Relaxed surfaces of GaSc3O6 (Ia-3)

Miller indices refer to the conventional cell with roughly a = 9.7 Å. A slab's termination, or an adsorbate's site, needn't be the most stable one. Unless it was free, the lattice is the bulk crystal's, which may come from another functional.

A (111) slab (16 Ga, 96 O and 48 Sc atoms), relaxed in r2SCAN:
160
Lattice="13.7169 0 0 6.8584 11.8791 0 0 0 25.2777" pbc="T T F"
O 13.704 1.814 7.467
O 8.436 10.984 7.467
O 19.011 10.961 7.467
O 3.476 1.805 7.773
O 10.416 2.107 7.773
O 6.684 7.967 7.773
O 6.635 2.007 7.869
O 8.661 4.743 7.869
O 5.279 5.129 7.869
O 11.663 4.781 8.033
O 17.462 7.709 8.033
O 12.026 11.268 8.033
Ga 0 0 8.096
Sc 8.565 2.713 8.22
Sc 4.925 3.105 8.22
Sc 7.085 6.061 8.22
Sc 10.643 0.144 8.346
Sc 1.661 2.59 8.346
Sc 8.271 9.145 8.346
Sc 12.2 2.808 8.522
Sc 18.901 9.161 8.522
Sc 10.049 11.788 8.522
Ga 6.714 0.227 8.605
Ga 10.163 5.701 8.605
Ga 3.698 5.951 8.605
Sc 13.333 5.77 8.783
Sc 15.77 8.661 8.783
Sc 12.048 9.326 8.783
O 15.137 6.696 8.869
O 11.947 7.302 8.869
O 14.066 9.761 8.869
O 8.581 0.608 8.954
O 3.094 4.144 8.954
O 8.9 7.128 8.954
O 13.988 3.837 9.254
O 10.046 9.726 9.254
O 17.117 10.195 9.254
O 1.556 0.935 9.444
O 12.129 0.88 9.444
O 6.89 10.064 9.444
O 5.333 3.026 10.226
O 8.429 3.105 10.226
O 6.813 5.747 10.226
O 6.533 0.102 10.538
O 10.362 5.607 10.538
O 3.68 6.17 10.538
O 11.865 3.273 10.704
O 18.667 8.639 10.704
O 10.618 11.846 10.704
O 13.372 5.898 10.803
O 15.64 8.632 10.803
O 12.138 9.229 10.803
Sc 8.32 1.131 11.034
Sc 3.678 4.108 11.034
Sc 8.577 6.64 11.034
Sc 15.379 6.583 11.02
Sc 11.728 7.148 11.02
Sc 14.043 10.027 11.02
Ga 13.668 3.906 11.232
Ga 17.217 9.884 11.232
Ga 10.265 9.968 11.232
Ga 6.858 3.96 11.251
Sc 1.969 0.818 11.431
Sc 12.024 1.296 11.431
Sc 6.582 9.765 11.431
Sc 5.101 1.298 11.48
Sc 10.042 3.768 11.48
Sc 5.432 6.813 11.48
O 13.99 1.997 11.704
O 8.451 10.644 11.704
O 18.709 11.117 11.704
O 15.508 4.627 11.764
O 9.97 8.014 11.764
O 15.672 11.116 11.764
O 10.009 1.739 12.038
O 3.36 2.342 12.038
O 7.206 7.798 12.038
O 6.892 2.207 12.23
O 5.324 4.807 12.23
O 8.36 4.865 12.23
O 12.216 7.014 13.048
O 15.252 7.072 13.048
O 13.683 9.672 13.048
O 13.369 4.081 13.24
O 17.215 9.538 13.24
O 10.566 10.14 13.24
O 4.903 0.763 13.514
O 10.605 3.865 13.514
O 5.067 7.252 13.514
O 1.866 0.762 13.574
O 12.124 1.235 13.574
O 6.585 9.882 13.574
Sc 13.993 2.114 13.847
Sc 15.143 5.066 13.798
Sc 10.533 8.111 13.798
Sc 8.551 10.583 13.847
Sc 15.474 10.581 13.798
Sc 18.606 11.061 13.847
Ga 10.31 1.911 14.046
Ga 3.358 1.995 14.046
Ga 13.717 7.919 14.027
Ga 6.907 7.973 14.046
Sc 11.998 5.239 14.244
Sc 16.897 7.771 14.244
Sc 12.255 10.748 14.244
Sc 6.532 1.852 14.258
Sc 8.847 4.731 14.258
Sc 5.196 5.297 14.258
O 8.437 2.65 14.474
O 4.935 3.247 14.474
O 7.203 5.981 14.474
O 9.957 0.033 14.574
O 1.908 3.24 14.574
O 8.71 8.607 14.574
O 16.895 5.709 14.74
O 10.213 6.272 14.74
O 14.042 11.777 14.74
O 13.762 6.132 15.052
O 12.146 8.774 15.052
O 15.242 8.853 15.052
O 13.685 1.815 15.834
O 19.019 10.944 15.834
O 8.447 10.999 15.834
O 3.458 1.684 16.024
O 10.529 2.153 16.024
O 6.587 8.042 16.024
O 11.675 4.751 16.324
O 17.481 7.736 16.324
O 11.994 11.272 16.324
O 6.509 2.118 16.409
O 8.628 4.578 16.409
O 5.439 5.183 16.409
Sc 8.528 2.553 16.495
Sc 4.805 3.218 16.495
Sc 7.242 6.109 16.495
Ga 16.877 5.928 16.673
Ga 10.412 6.178 16.673
Ga 13.861 11.652 16.673
Sc 10.526 0.091 16.756
Sc 1.674 2.718 16.756
Sc 8.375 9.071 16.756
Sc 12.305 2.734 16.932
Sc 18.914 9.289 16.932
Sc 9.932 11.735 16.932
Sc 13.49 5.818 17.058
Sc 15.65 8.774 17.058
Sc 12.01 9.167 17.058
Ga 0 0 17.182
O 8.549 0.612 17.245
O 3.114 4.17 17.245
O 8.913 7.098 17.245
O 15.296 6.75 17.408
O 11.914 7.136 17.408
O 13.94 9.872 17.408
O 13.891 3.913 17.505
O 10.16 9.772 17.505
O 17.1 10.074 17.505
O 1.564 0.918 17.811
O 12.14 0.896 17.811
O 6.871 10.066 17.811

A (332) slab (20 Ga, 120 O and 60 Sc atoms), relaxed in r2SCAN with the first 82 atoms held:
200
Lattice="13.7169 0 0 0 16.0844 0 0 0 26.1867" pbc="T T F"
Sc 5.144 3.99 11.02
Sc 12.002 3.99 11.02
Sc 7.12 0.843 11.143
Sc 1.976 3.544 11.099
O 0.27 4.732 11.142
O 13.664 12.54 11.131
O 8.727 15.541 11.134
O 11.796 15.496 11.056
O 5.26 16.001 11.053
O 5.297 7.58 11.173
O 8.367 7.669 11.157
O 10.557 12.99 11.244
O 3.482 12.441 11.341
Ga 3.429 0.731 11.379
Ga 10.288 0.731 11.379
O 3.377 5.106 11.418
O 10.018 4.557 11.515
Sc 13.455 0.62 11.616
O 11.849 2.006 11.624
O 6.911 5.007 11.628
O 12.208 9.877 11.602
O 1.561 9.967 11.586
O 6.589 12.814 11.616
O 1.599 1.546 11.706
O 8.779 2.051 11.703
Sc 1.715 13.557 11.739
Sc 8.573 13.557 11.739
Sc 4.882 14.003 11.66
O 5.028 10.197 11.992
Sc 12.264 13.78 12.133
Sc 10.549 11.078 12.177
O 13.395 7.052 12.294
O 3.107 15.013 12.255
Ga 0 10.967 12.413
Ga 6.858 10.967 12.413
O 0.322 14.882 12.533
O 10.61 6.921 12.571
Sc 3.168 10.855 12.65
Sc 1.453 8.154 12.694
O 8.689 11.737 12.834
O 4.938 3.798 13.123
O 12.118 4.303 13.121
Sc 5.144 8.377 13.088
Sc 12.002 8.377 13.088
O 6.806 0.842 13.199
O 1.868 3.843 13.202
Sc 0.262 5.229 13.211
Sc 8.835 7.931 13.167
O 7.128 9.119 13.21
O 12.156 11.967 13.241
O 1.509 12.056 13.225
O 3.699 1.292 13.312
O 10.34 0.743 13.409
Ga 3.429 5.118 13.447
Ga 10.288 5.118 13.447
O 10.235 9.493 13.486
O 3.16 8.943 13.583
O 13.447 1.117 13.684
Sc 11.741 2.305 13.728
Sc 6.597 5.006 13.684
O 4.99 6.393 13.692
O 0.052 9.394 13.696
O 5.35 14.264 13.669
O 8.419 14.353 13.654
Sc 1.715 1.859 13.806
Sc 8.573 1.859 13.806
O 8.457 5.933 13.773
O 1.921 6.437 13.771
O 11.886 14.583 14.06
Sc 5.405 2.082 14.201
Sc 3.691 15.465 14.245
O 9.966 3.315 14.323
O 6.536 11.438 14.361
Ga 0 15.353 14.481
Ga 6.858 15.353 14.481
O 7.18 3.184 14.601
O 3.751 11.307 14.639
Sc 10.026 15.242 14.718
Sc 8.311 12.54 14.762
O 1.831 0.039 14.902
Sc 5.144 12.763 15.156
Sc 12.002 12.763 15.156
O 1.575 1.022 7.498
O 12.188 1.05 7.545
O 5.143 1.594 7.969
Sc 10.672 2.2 8.227
O 13.504 14.22 8.287
O 8.586 2.719 8.365
Sc 3.078 1.977 8.513
Ga 6.886 2.038 8.476
Ga 13.71 2.007 8.459
O 10.578 14.054 8.566
Sc 1.402 15.429 8.586
O 1.771 11.088 8.93
O 12.152 11.468 8.864
Sc 12.029 15.521 8.856
O 7.17 0.166 8.99
Sc 5.134 15.757 9.045
O 1.452 3.063 9.095
O 12.167 3.103 9.098
O 6.825 8.216 9.066
O 4.821 11.221 9.068
Sc 0.215 12.431 9.08
Sc 8.903 15.126 9.143
O 3.572 8.561 9.319
O 10.251 0.634 9.364
O 10.331 8.236 9.381
O 13.498 8.38 9.431
Ga 10.574 12.396 9.415
O 3.164 0.146 9.45
O 8.433 5.608 9.523
Ga 3.27 12.129 9.457
O 5.136 13.843 9.485
O 0.068 0.445 9.616
O 5.292 5.475 9.555
Sc 11.81 9.518 9.599
O 8.268 13.274 9.581
O 2.041 13.629 9.553
Sc 1.686 9.139 9.676
Sc 6.499 12.295 9.655
Sc 8.516 9.089 9.785
Sc 5.352 9.353 9.95
O 11.948 5.906 10.061
Ga 6.85 6.547 10.091
O 9.955 10.729 10.111
Sc 3.786 6.708 10.19
O 6.586 2.621 10.268
Ga 13.592 6.661 10.448
O 3.756 2.494 10.504
Sc 10.07 6.491 10.475
O 7.15 10.515 10.479
Sc 8.323 3.903 10.55
O 1.762 7.278 10.731
O 11.73 8.191 15.238
O 5.278 8.693 15.204
Sc 2.001 12.252 15.22
O 5.299 0.261 15.339
O 8.356 0.357 15.321
O 13.687 5.162 15.253
Sc 7.127 9.59 15.288
O 0.302 13.47 15.262
O 3.499 5.076 15.428
O 10.527 5.646 15.391
O 8.705 8.173 15.381
O 3.356 13.86 15.481
Ga 3.441 9.374 15.582
Ga 10.267 9.435 15.599
O 10.032 13.308 15.573
O 12.147 2.53 15.71
O 1.609 2.593 15.704
Sc 4.803 6.675 15.683
O 6.558 5.685 15.787
Sc 8.557 6.139 15.805
Sc 13.431 9.322 15.827
O 1.641 10.253 15.832
O 8.789 10.842 15.777
O 11.802 10.806 15.781
O 6.927 13.788 15.798
Sc 1.703 6.235 15.955
O 5.152 2.936 16.201
Sc 12.331 6.313 16.179
O 3.121 7.65 16.277
Sc 10.527 3.728 16.431
O 13.423 15.786 16.411
Ga 7.016 3.402 16.497
O 0.223 7.537 16.497
Sc 3.081 3.49 16.683
O 10.628 15.6 16.733
Ga 0.016 3.704 16.831
Sc 1.503 0.86 16.93
O 8.561 4.347 16.876
Sc 12.053 1.133 17.09
O 4.865 12.647 17.233
Sc 0.342 13.996 17.212
Sc 8.806 0.641 17.317
Sc 5.156 1.011 17.254
O 6.832 9.796 17.307
O 12.211 13.138 17.33
O 1.593 4.681 17.359
O 12.142 4.665 17.355
O 1.856 12.517 17.387
Ga 10.145 13.874 17.442
Ga 3.516 14.107 17.39
O 7.09 1.761 17.516
O 10.239 1.997 17.535
O 3.302 1.638 17.574
O 10.25 9.62 17.595
O 3.687 10.052 17.6
O 0.022 2.026 17.796
Sc 1.751 10.597 17.785
Sc 8.602 10.811 17.823
Sc 11.68 11.088 17.778
Sc 6.686 13.856 17.843
O 2.009 15.091 17.807
O 13.508 10.224 17.861
O 8.494 14.793 18.022
O 5.04 15.135 17.958
Sc 5.442 10.899 18.059
O 9.966 12.24 18.289
O 7.039 12.056 18.648
